Relaxed structures from a DFT study of the ligand transfer O* + MoF6 → O-MoF5* + F*, which hands F to a top Hf atom (originally bonded to 6 O) on bare monoclinic HfO2(-111)

They can include metastable forms and reference structures, such as a clean host or a free molecule. Learned potentials proposed many of the starting structures, and made any amorphous part.

A slab (F6Hf36MoO72), relaxed in r2SCAN+rVV10 with the first 36 atoms held:
115
Lattice="11.8704 0 0 -4.9449 11.0328 0 0 0 25" pbc="T T F"
O 7.925 3.174 6
O 2.319 6.852 6
O -3.286 10.529 6
O 10.59 0.415 6.448
O 4.985 4.093 6.448
O -0.62 7.771 6.448
O 4.385 0.5 6.553
O -1.22 4.177 6.553
O 5.045 7.855 6.553
O 8.164 0.628 6.949
Hf 9.442 2.306 6.904
O 2.559 4.306 6.949
Hf 3.837 5.984 6.904
O -3.046 7.983 6.949
Hf -1.768 9.662 6.904
O 1.771 1.988 7.136
O 8.036 5.665 7.136
O 2.431 9.343 7.136
Hf 3.791 2.556 7.16
Hf -1.815 6.234 7.16
Hf 4.451 9.911 7.16
Hf 6.25 0.095 7.445
Hf 0.579 0.316 7.425
Hf 0.645 3.773 7.445
Hf 6.844 3.994 7.425
Hf 6.91 7.45 7.445
Hf 1.239 7.671 7.425
O 5.826 2.099 7.943
O 0.221 5.776 7.943
O 6.486 9.454 7.943
O -0.571 2.208 8.154
O 5.695 5.886 8.154
O 0.089 9.564 8.154
O 8.513 3.061 8.492
O 2.908 6.738 8.492
O -2.697 10.416 8.492
O 3.736 2.893 9.132
O -1.881 6.541 9.123
O 4.392 10.241 9.135
O 6.641 0.175 9.504
O 1.026 3.843 9.506
O 7.287 7.539 9.49
O 0.228 0.27 9.732
O 6.493 3.937 9.731
O 0.892 7.621 9.728
Hf 5.483 2.028 10.036
Hf -0.105 5.701 10.046
Hf 6.136 9.378 10.034
O 4.227 0.427 10.211
O 4.869 7.789 10.223
Hf -0.301 2.24 10.312
O -1.376 4.102 10.277
Hf 5.986 5.921 10.268
Hf 0.382 9.589 10.276
O 9.625 1.668 10.549
Hf 8.533 3.529 10.495
Hf 2.922 7.194 10.523
O -1.576 9.038 10.522
Hf -2.664 10.866 10.454
O 4.053 5.349 10.564
Hf 2.774 3.793 10.745
Hf -2.843 7.443 10.721
Hf 8.371 0.068 10.754
O 1.793 1.825 11.026
O 8.029 5.508 11.038
O 2.43 9.177 11.063
O 7.225 1.919 11.293
O 1.629 5.592 11.27
O -3.991 9.283 11.269
O 4.52 2.895 11.642
O -1.084 6.669 11.581
O 5.198 10.272 11.651
O 6.007 6.418 12.266
O 0.387 10.007 12.301
O -0.277 2.511 12.371
O 8.854 3.556 12.637
O -2.387 10.91 12.575
O 3.158 7.204 12.67
O 2.408 3.638 12.827
O -3.187 7.37 12.801
O 3.086 11.014 12.843
Hf 1.537 1.654 13.145
Hf 7.613 1.972 13.349
Hf 7.639 5.478 13.336
Hf -3.609 9.35 13.336
O -0.059 5.05 13.394
Hf 2.07 9.078 13.36
Hf 1.957 5.61 13.464
Hf 4.484 3.217 13.617
O 6.505 3.773 13.602
Hf -1.159 6.887 13.559
Hf 5.139 10.576 13.626
O 0.269 0.127 13.74
O 0.851 7.398 13.741
O 6.354 8.83 13.8
O 5.722 1.45 13.861
Hf -1.306 3.542 13.865
Hf 5.052 7.134 13.859
Hf -0.504 10.786 13.902
O 3.978 5.226 14.123
O 9.499 1.586 14.237
O -1.745 8.968 14.203
O 3.285 1.635 14.266
O -2.38 5.405 14.273
O 3.938 9.029 14.31
O 0.603 2.635 14.823
O 6.586 6.294 14.762
O 1.008 9.929 14.786
F 1.517 4.932 15.398
F -0.947 3.96 15.915
Mo 0.919 3.14 16.519
F 1.591 1.421 16.783
F 2.728 3.413 16.768
F -0.348 2.347 17.586
F 0.715 4.529 17.709

A slab (F6Hf36MoO72), relaxed in r2SCAN+rVV10 with the first 36 atoms held:
115
Lattice="11.8704 0 0 -4.9449 11.0328 0 0 0 25" pbc="T T F"
O 7.925 3.174 6
O 2.319 6.852 6
O -3.286 10.529 6
O 10.59 0.415 6.448
O 4.985 4.093 6.448
O -0.62 7.771 6.448
O 4.385 0.5 6.553
O -1.22 4.177 6.553
O 5.045 7.855 6.553
O 8.164 0.628 6.949
Hf 9.442 2.306 6.904
O 2.559 4.306 6.949
Hf 3.837 5.984 6.904
O -3.046 7.983 6.949
Hf -1.768 9.662 6.904
O 1.771 1.988 7.136
O 8.036 5.665 7.136
O 2.431 9.343 7.136
Hf 3.791 2.556 7.16
Hf -1.815 6.234 7.16
Hf 4.451 9.911 7.16
Hf 6.25 0.095 7.445
Hf 0.579 0.316 7.425
Hf 0.645 3.773 7.445
Hf 6.844 3.994 7.425
Hf 6.91 7.45 7.445
Hf 1.239 7.671 7.425
O 5.826 2.099 7.943
O 0.221 5.776 7.943
O 6.486 9.454 7.943
O -0.571 2.208 8.154
O 5.695 5.886 8.154
O 0.089 9.564 8.154
O 8.513 3.061 8.492
O 2.908 6.738 8.492
O -2.697 10.416 8.492
O 3.73 2.891 9.131
O -1.877 6.543 9.129
O 4.397 10.244 9.131
O 6.636 0.175 9.499
O 1.027 3.843 9.507
O 7.293 7.541 9.492
O 0.232 0.274 9.733
O 6.491 3.939 9.728
O 0.885 7.616 9.728
Hf 5.479 2.026 10.03
Hf -0.106 5.701 10.046
Hf 6.141 9.377 10.033
O 4.222 0.427 10.212
O 4.867 7.791 10.207
Hf -0.299 2.241 10.319
O -1.375 4.099 10.279
Hf 5.986 5.924 10.265
Hf 0.378 9.588 10.275
Hf 8.531 3.53 10.487
Hf 2.922 7.198 10.516
O -1.578 9.036 10.536
Hf -2.669 10.874 10.466
O 9.628 1.669 10.554
O 4.052 5.351 10.569
Hf 8.37 0.066 10.742
Hf 2.773 3.788 10.748
Hf -2.839 7.44 10.735
O 8.033 5.508 11.035
O 2.424 9.178 11.042
O 1.781 1.831 11.057
O 7.221 1.917 11.276
O 1.625 5.59 11.277
O -3.991 9.288 11.275
O 4.519 2.891 11.636
O -1.079 6.637 11.608
O 5.199 10.273 11.644
O 6.031 6.454 12.25
O 0.379 10.004 12.298
O -0.28 2.53 12.389
O 8.835 3.55 12.619
O -2.402 10.93 12.591
O 3.168 7.225 12.655
O 2.416 3.648 12.831
O -3.173 7.379 12.814
O 3.062 10.997 12.817
Hf 1.52 1.692 13.204
Hf 7.594 1.959 13.324
Hf 7.637 5.483 13.329
Hf -3.601 9.363 13.342
Hf 1.992 5.627 13.448
Hf 2.069 9.089 13.355
O -0.027 5.052 13.54
Hf 4.487 3.221 13.607
O 6.507 3.773 13.592
Hf -1.143 6.877 13.589
Hf 5.134 10.579 13.616
O 0.866 7.403 13.731
O 0.268 0.156 13.792
O 5.712 1.448 13.848
Hf 5.066 7.151 13.843
O 6.365 8.847 13.798
Hf -1.365 3.519 13.853
Hf -0.511 10.787 13.9
O 4.042 5.246 14.042
O 9.477 1.549 14.164
O -1.742 8.977 14.219
O 3.284 1.643 14.281
O -2.386 5.39 14.26
O 3.941 9.036 14.306
O 6.594 6.307 14.754
O 1.007 9.935 14.783
O 0.59 2.808 14.9
F 1.911 4.92 15.425
F -1.458 3.413 15.93
F -0.23 5.329 16.369
Mo 0.605 3.671 16.505
F 2.19 2.721 16.698
F -0.123 2.542 17.729
F 1.41 4.561 17.923

A slab (F6Hf36MoO72), relaxed in r2SCAN+rVV10 with the first 36 atoms held:
115
Lattice="11.8704 0 0 -4.9449 11.0328 0 0 0 25" pbc="T T F"
O 7.925 3.174 6
O 2.319 6.852 6
O -3.286 10.529 6
O 10.59 0.415 6.448
O 4.985 4.093 6.448
O -0.62 7.771 6.448
O 4.385 0.5 6.553
O -1.22 4.177 6.553
O 5.045 7.855 6.553
O 8.164 0.628 6.949
Hf 9.442 2.306 6.904
O 2.559 4.306 6.949
Hf 3.837 5.984 6.904
O -3.046 7.983 6.949
Hf -1.768 9.662 6.904
O 1.771 1.988 7.136
O 8.036 5.665 7.136
O 2.431 9.343 7.136
Hf 3.791 2.556 7.16
Hf -1.815 6.234 7.16
Hf 4.451 9.911 7.16
Hf 6.25 0.095 7.445
Hf 0.579 0.316 7.425
Hf 0.645 3.773 7.445
Hf 6.844 3.994 7.425
Hf 6.91 7.45 7.445
Hf 1.239 7.671 7.425
O 5.826 2.099 7.943
O 0.221 5.776 7.943
O 6.486 9.454 7.943
O -0.571 2.208 8.154
O 5.695 5.886 8.154
O 0.089 9.564 8.154
O 8.513 3.061 8.492
O 2.908 6.738 8.492
O -2.697 10.416 8.492
O 3.736 2.894 9.132
O -1.881 6.541 9.123
O 4.392 10.241 9.135
O 6.641 0.175 9.504
O 1.026 3.843 9.506
O 7.287 7.539 9.49
O 0.228 0.27 9.732
O 6.493 3.937 9.731
O 0.892 7.621 9.728
Hf 5.483 2.028 10.036
Hf -0.105 5.701 10.046
Hf 6.136 9.378 10.034
O 4.226 0.427 10.211
O 4.869 7.789 10.222
Hf -0.301 2.24 10.312
O -1.377 4.102 10.277
Hf 5.986 5.922 10.267
Hf 0.382 9.59 10.276
O 9.625 1.669 10.549
Hf 8.533 3.529 10.495
Hf 2.922 7.194 10.522
O -1.576 9.037 10.521
Hf -2.664 10.866 10.454
O 4.053 5.35 10.564
Hf 2.774 3.793 10.745
Hf -2.843 7.443 10.721
Hf 8.371 0.068 10.754
O 1.793 1.825 11.026
O 8.029 5.508 11.038
O 2.43 9.177 11.063
O 7.224 1.919 11.293
O 1.629 5.593 11.27
O -3.991 9.283 11.269
O 4.52 2.895 11.642
O -1.084 6.669 11.581
O 5.198 10.273 11.651
O 6.006 6.42 12.266
O 0.387 10.007 12.301
O -0.277 2.511 12.37
O 8.854 3.556 12.636
O -2.387 10.91 12.574
O 3.158 7.204 12.671
O 2.407 3.639 12.827
O -3.187 7.371 12.801
O 3.086 11.014 12.843
Hf 1.538 1.654 13.143
Hf 7.613 1.972 13.349
Hf 7.639 5.479 13.335
Hf -3.609 9.35 13.336
O -0.059 5.05 13.394
Hf 2.07 9.079 13.36
Hf 1.957 5.61 13.465
Hf 4.485 3.217 13.617
O 6.506 3.773 13.601
Hf -1.159 6.887 13.559
Hf 5.139 10.577 13.626
O 0.269 0.128 13.739
O 0.851 7.398 13.741
O 6.354 8.831 13.802
O 5.722 1.451 13.862
Hf -1.307 3.541 13.864
Hf 5.052 7.134 13.859
Hf -0.504 10.786 13.902
O 3.977 5.226 14.124
O 9.5 1.586 14.237
O -1.744 8.969 14.203
O 3.285 1.635 14.265
O -2.38 5.405 14.272
O 3.939 9.03 14.31
O 0.604 2.636 14.822
O 6.586 6.294 14.762
O 1.009 9.929 14.786
F 1.514 4.932 15.401
F -0.949 3.957 15.914
Mo 0.917 3.139 16.518
F 1.592 1.419 16.78
F 2.725 3.414 16.77
F -0.351 2.341 17.58
F 0.709 4.525 17.711

A slab (F6Hf36MoO72), relaxed in r2SCAN+rVV10 with the first 36 atoms held:
115
Lattice="11.8704 0 0 -4.9449 11.0328 0 0 0 25" pbc="T T F"
O 7.925 3.174 6
O 2.319 6.852 6
O -3.286 10.529 6
O 10.59 0.415 6.448
O 4.985 4.093 6.448
O -0.62 7.771 6.448
O 4.385 0.5 6.553
O -1.22 4.177 6.553
O 5.045 7.855 6.553
O 8.164 0.628 6.949
Hf 9.442 2.306 6.904
O 2.559 4.306 6.949
Hf 3.837 5.984 6.904
O -3.046 7.983 6.949
Hf -1.768 9.662 6.904
O 1.771 1.988 7.136
O 8.036 5.665 7.136
O 2.431 9.343 7.136
Hf 3.791 2.556 7.16
Hf -1.815 6.234 7.16
Hf 4.451 9.911 7.16
Hf 6.25 0.095 7.445
Hf 0.579 0.316 7.425
Hf 0.645 3.773 7.445
Hf 6.844 3.994 7.425
Hf 6.91 7.45 7.445
Hf 1.239 7.671 7.425
O 5.826 2.099 7.943
O 0.221 5.776 7.943
O 6.486 9.454 7.943
O -0.571 2.208 8.154
O 5.695 5.886 8.154
O 0.089 9.564 8.154
O 8.513 3.061 8.492
O 2.908 6.738 8.492
O -2.697 10.416 8.492
O 3.728 2.876 9.133
O -1.864 6.574 9.131
O 4.391 10.246 9.127
O 6.637 0.183 9.497
O 1.034 3.841 9.502
O 7.294 7.537 9.501
O 0.235 0.271 9.724
O 6.485 3.939 9.734
O 0.894 7.618 9.741
Hf 5.484 2.018 10.034
Hf -0.117 5.705 10.033
Hf 6.144 9.387 10.055
O 4.213 0.425 10.208
O -1.385 4.109 10.207
O 4.878 7.786 10.225
Hf -0.3 2.237 10.271
Hf 5.979 5.927 10.296
Hf 0.387 9.598 10.27
O 9.634 1.693 10.547
Hf 8.527 3.544 10.473
O 4.026 5.338 10.546
Hf 2.941 7.208 10.513
Hf -2.67 10.848 10.485
O -1.551 9.019 10.564
Hf 8.387 0.084 10.749
Hf 2.776 3.764 10.735
Hf -2.845 7.445 10.747
O 8.037 5.523 11.017
O 1.769 1.804 11.07
O 2.433 9.193 11.056
O 7.219 1.928 11.283
O 1.613 5.581 11.284
O -3.974 9.279 11.275
O 4.513 2.884 11.649
O -1.085 6.556 11.647
O 5.179 10.313 11.616
O -0.255 2.683 12.308
O 5.957 6.302 12.304
O 0.412 10.089 12.273
O 8.848 3.57 12.585
O 3.224 7.208 12.631
O -2.4 10.902 12.635
O 8.049 0.03 12.85
O 2.41 3.647 12.827
O -3.179 7.359 12.832
Hf 1.495 1.679 13.203
Hf 7.591 2.007 13.337
Hf 7.658 5.463 13.298
Hf 2.011 5.651 13.342
Hf 2.073 9.109 13.32
Hf -3.625 9.333 13.421
O 6.267 8.796 13.534
O 0.226 0.134 13.626
Hf 4.465 3.221 13.621
O 6.489 3.776 13.619
Hf -1.126 6.891 13.612
O 0.885 7.431 13.632
Hf 5.107 10.564 13.65
Hf -1.3 3.495 13.794
O 5.692 1.471 13.87
O 0.106 5.082 13.874
Hf -0.504 10.791 13.881
Hf 5.085 7.165 13.975
O 9.473 1.712 14.247
O 3.862 5.224 14.244
O -1.651 8.917 14.161
O 3.242 1.667 14.309
O -2.323 5.325 14.28
O 3.881 9.047 14.253
O 6.688 6.273 14.741
F 0.348 2.568 14.783
O 1.005 9.933 14.766
F -4.039 9.118 15.593
F 5.643 10.482 15.827
F 5.325 7.932 16.059
Mo 6.509 9.252 17.069
F 7.331 7.802 17.797
O -4.493 10.466 17.802
F 5.085 9.297 18.205

A slab (F6Hf36MoO72), relaxed in r2SCAN+rVV10 with the first 36 atoms held:
115
Lattice="11.8704 0 0 -4.9449 11.0328 0 0 0 25" pbc="T T F"
O 7.925 3.174 6
O 2.319 6.852 6
O -3.286 10.529 6
O 10.59 0.415 6.448
O 4.985 4.093 6.448
O -0.62 7.771 6.448
O 4.385 0.5 6.553
O -1.22 4.177 6.553
O 5.045 7.855 6.553
O 8.164 0.628 6.949
Hf 9.442 2.306 6.904
O 2.559 4.306 6.949
Hf 3.837 5.984 6.904
O -3.046 7.983 6.949
Hf -1.768 9.662 6.904
O 1.771 1.988 7.136
O 8.036 5.665 7.136
O 2.431 9.343 7.136
Hf 3.791 2.556 7.16
Hf -1.815 6.234 7.16
Hf 4.451 9.911 7.16
Hf 6.25 0.095 7.445
Hf 0.579 0.316 7.425
Hf 0.645 3.773 7.445
Hf 6.844 3.994 7.425
Hf 6.91 7.45 7.445
Hf 1.239 7.671 7.425
O 5.826 2.099 7.943
O 0.221 5.776 7.943
O 6.486 9.454 7.943
O -0.571 2.208 8.154
O 5.695 5.886 8.154
O 0.089 9.564 8.154
O 8.513 3.061 8.492
O 2.908 6.738 8.492
O -2.697 10.416 8.492
O 3.728 2.898 9.138
O -1.876 6.528 9.129
O 4.402 10.261 9.126
O 6.631 0.183 9.497
O 1.031 3.843 9.517
O 7.293 7.538 9.486
O 0.233 0.283 9.738
O 6.488 3.941 9.728
O 0.883 7.608 9.732
Hf 5.466 2.033 10.045
Hf -0.1 5.696 10.043
Hf 6.139 9.381 10.031
O 4.217 0.424 10.206
O 4.866 7.797 10.191
Hf -0.293 2.251 10.344
O -1.37 4.096 10.305
Hf 5.985 5.925 10.262
Hf 0.38 9.59 10.264
Hf 8.526 3.534 10.492
Hf 2.925 7.208 10.505
O -1.576 9.024 10.525
Hf -2.67 10.864 10.456
O 9.638 1.683 10.582
O 4.051 5.357 10.576
Hf 8.367 0.076 10.733
Hf -2.843 7.435 10.725
Hf 2.796 3.779 10.778
O 8.027 5.512 11.027
O 2.43 9.19 11.006
O 1.787 1.827 11.061
O 7.221 1.925 11.27
O 1.627 5.583 11.294
O -4.001 9.276 11.263
O -1.081 6.614 11.609
O 5.199 10.28 11.64
O 4.514 2.881 11.665
O 6.031 6.47 12.243
O 0.391 10.008 12.281
O -0.235 2.548 12.462
O 8.792 3.584 12.633
O 3.162 7.27 12.627
O -2.418 10.884 12.553
O -3.176 7.384 12.799
O 3.048 10.995 12.796
O 2.424 3.639 12.885
Hf 1.558 1.647 13.179
Hf 7.58 1.963 13.322
Hf 7.62 5.491 13.327
Hf 2.087 9.105 13.335
Hf -3.608 9.351 13.334
Hf 1.993 5.663 13.413
O 6.481 3.786 13.611
O 0.001 5.059 13.64
Hf -1.143 6.897 13.578
Hf 5.13 10.6 13.611
Hf 4.486 3.214 13.701
O 0.863 7.424 13.691
O 0.281 0.172 13.815
Hf 5.058 7.173 13.835
O 6.365 8.864 13.791
O 5.728 1.445 13.895
Hf -1.396 3.57 13.863
Hf -0.498 10.753 13.889
O 4.001 5.315 14.005
O 9.452 1.539 14.122
O 3.316 1.51 14.201
O -1.737 8.962 14.215
O -2.398 5.433 14.267
O 3.947 9.054 14.305
O 6.578 6.323 14.751
O 1.026 9.919 14.779
O 1.294 2.747 15.243
F 1.842 5.216 15.56
F -1.262 3.321 15.752
F 3.786 3.412 15.806
Mo 1.996 3.538 16.619
F 2.414 2.06 17.59
F 0.502 3.903 17.566
F 2.937 4.703 17.738

A slab (F6Hf36MoO72), relaxed in r2SCAN+rVV10 with the first 36 atoms held:
115
Lattice="11.8704 0 0 -4.9449 11.0328 0 0 0 25" pbc="T T F"
O 7.925 3.174 6
O 2.319 6.852 6
O -3.286 10.529 6
O 10.59 0.415 6.448
O 4.985 4.093 6.448
O -0.62 7.771 6.448
O 4.385 0.5 6.553
O -1.22 4.177 6.553
O 5.045 7.855 6.553
O 8.164 0.628 6.949
Hf 9.442 2.306 6.904
O 2.559 4.306 6.949
Hf 3.837 5.984 6.904
O -3.046 7.983 6.949
Hf -1.768 9.662 6.904
O 1.771 1.988 7.136
O 8.036 5.665 7.136
O 2.431 9.343 7.136
Hf 3.791 2.556 7.16
Hf -1.815 6.234 7.16
Hf 4.451 9.911 7.16
Hf 6.25 0.095 7.445
Hf 0.579 0.316 7.425
Hf 0.645 3.773 7.445
Hf 6.844 3.994 7.425
Hf 6.91 7.45 7.445
Hf 1.239 7.671 7.425
O 5.826 2.099 7.943
O 0.221 5.776 7.943
O 6.486 9.454 7.943
O -0.571 2.208 8.154
O 5.695 5.886 8.154
O 0.089 9.564 8.154
O 8.513 3.061 8.492
O 2.908 6.738 8.492
O -2.697 10.416 8.492
O 3.728 2.898 9.138
O -1.876 6.528 9.129
O 4.402 10.261 9.126
O 6.631 0.183 9.497
O 1.031 3.843 9.517
O 7.293 7.538 9.486
O 0.233 0.283 9.737
O 6.488 3.941 9.728
O 0.883 7.608 9.732
Hf 5.466 2.033 10.045
Hf -0.1 5.696 10.043
Hf 6.139 9.381 10.031
O 4.217 0.424 10.206
O 4.866 7.797 10.191
Hf -0.293 2.251 10.344
O -1.37 4.096 10.305
Hf 5.985 5.925 10.262
Hf 0.38 9.59 10.264
Hf 8.526 3.534 10.492
Hf 2.925 7.208 10.506
O -1.576 9.024 10.525
Hf -2.67 10.864 10.456
O 9.638 1.683 10.582
O 4.051 5.357 10.576
Hf 8.367 0.076 10.733
Hf -2.843 7.435 10.725
Hf 2.796 3.78 10.778
O 8.027 5.512 11.027
O 2.43 9.19 11.005
O 1.787 1.827 11.061
O 7.221 1.925 11.27
O 1.627 5.583 11.294
O -4.001 9.276 11.263
O -1.082 6.614 11.609
O 5.199 10.28 11.64
O 4.514 2.881 11.665
O 6.031 6.47 12.243
O 0.391 10.007 12.281
O -0.235 2.548 12.462
O 8.792 3.584 12.633
O 3.162 7.27 12.627
O -2.417 10.884 12.553
O -3.176 7.384 12.799
O 3.048 10.995 12.796
O 2.425 3.639 12.885
Hf 1.558 1.647 13.179
Hf 7.58 1.963 13.322
Hf 7.62 5.492 13.327
Hf 2.087 9.105 13.335
Hf -3.608 9.352 13.334
Hf 1.993 5.663 13.413
O 6.481 3.786 13.612
O 0.001 5.059 13.64
Hf -1.144 6.897 13.578
Hf 5.13 10.6 13.611
Hf 4.486 3.214 13.701
O 0.862 7.424 13.69
O 0.281 0.172 13.815
Hf 5.058 7.173 13.835
O 6.365 8.865 13.791
O 5.728 1.445 13.895
Hf -1.396 3.57 13.863
Hf -0.498 10.753 13.889
O 4.001 5.315 14.005
O 9.452 1.539 14.121
O 3.316 1.51 14.201
O -1.737 8.962 14.215
O -2.398 5.433 14.267
O 3.947 9.054 14.305
O 6.578 6.323 14.751
O 1.026 9.919 14.779
O 1.294 2.748 15.241
F 1.842 5.217 15.56
F -1.262 3.321 15.752
F 3.787 3.412 15.806
Mo 1.996 3.538 16.618
F 2.413 2.059 17.588
F 0.502 3.902 17.565
F 2.937 4.703 17.738
